Relaxed surfaces of RbReO4 (Pbcn)

Miller indices refer to the conventional cell with roughly a = 5.7 Å, b = 13.8 Å, c = 5.8 Å. A slab's termination, or an adsorbate's site, needn't be the most stable one. Unless it was free, the lattice is the bulk crystal's, which may come from another functional.

A (010) slab (16 O, 4 Rb and 4 Re atoms), relaxed in r2SCAN+rVV10:
24
Lattice="5.7063 0 0 0 5.837 0 0 0 27.8588" pbc="T T F"
O 2.123 0.271 7.977
O 3.583 2.647 7.977
Rb 0 4.378 8.773
Re 2.853 1.459 8.988
O 4.083 0.697 9.951
O 1.624 2.221 9.951
O 4.095 3.645 11.02
O 1.611 5.11 11.02
Re 2.853 4.378 11.985
Rb 0 1.459 12.189
O 2.157 3.182 13.018
O 3.549 5.573 13.018
O 0.696 0.264 14.841
O 5.011 2.655 14.841
Rb 2.853 4.378 15.67
Re 0 1.459 15.874
O 4.465 0.727 16.838
O 1.242 2.192 16.838
O 4.477 3.616 17.908
O 1.229 5.14 17.908
Re 0 4.378 18.871
Rb 2.853 1.459 19.086
O 0.73 3.19 19.882
O 4.976 5.566 19.882

A (010) slab with H2O added as an adsorbate (2 H, 17 O, 4 Rb and 4 Re atoms), relaxed in r2SCAN+rVV10 with the first 16 atoms held:
27
Lattice="5.7063 0 0 0 5.837 0 0 0 27.8588" pbc="T T F"
O 2.123 0.271 6.727
O 3.583 2.647 6.727
Rb 0 4.378 7.523
Re 2.853 1.459 7.738
O 4.083 0.697 8.701
O 1.624 2.221 8.701
O 4.095 3.645 9.77
O 1.611 5.11 9.77
Re 2.853 4.378 10.735
Rb 0 1.459 10.939
O 2.157 3.182 11.768
O 3.549 5.573 11.768
O 0.696 0.264 13.591
O 5.011 2.655 13.591
Rb 2.853 4.378 14.42
Re 0 1.459 14.624
O 4.466 0.728 15.589
O 1.238 2.195 15.59
O 4.476 3.64 16.667
O 1.226 5.144 16.656
Re 0.001 4.394 17.627
Rb 2.869 1.486 17.852
O 0.72 3.202 18.643
O 4.975 5.581 18.651
H 0.717 0.303 19.963
O 1.662 0.255 20.165
H 1.785 5.199 20.498

A (010) slab with H2O added as an adsorbate (2 H, 17 O, 4 Rb and 4 Re atoms), relaxed in r2SCAN+rVV10 with the first 16 atoms held:
27
Lattice="5.7063 0 0 0 5.837 0 0 0 27.8588" pbc="T T F"
O 2.123 0.271 6.727
O 3.583 2.647 6.727
Rb 0 4.378 7.523
Re 2.853 1.459 7.738
O 4.083 0.697 8.701
O 1.624 2.221 8.701
O 4.095 3.645 9.77
O 1.611 5.11 9.77
Re 2.853 4.378 10.735
Rb 0 1.459 10.939
O 2.157 3.182 11.768
O 3.549 5.573 11.768
O 0.696 0.264 13.591
O 5.011 2.655 13.591
Rb 2.853 4.378 14.42
Re 0 1.459 14.624
O 4.469 0.719 15.588
O 1.241 2.189 15.591
O 4.486 3.617 16.636
O 1.232 5.124 16.686
Re 5.692 4.371 17.628
Rb 2.869 1.456 17.849
O 4.938 5.551 18.631
O 0.684 3.177 18.662
H 0.915 1.729 20.027
H 0.705 0.261 20.334
O 1.395 0.929 20.279
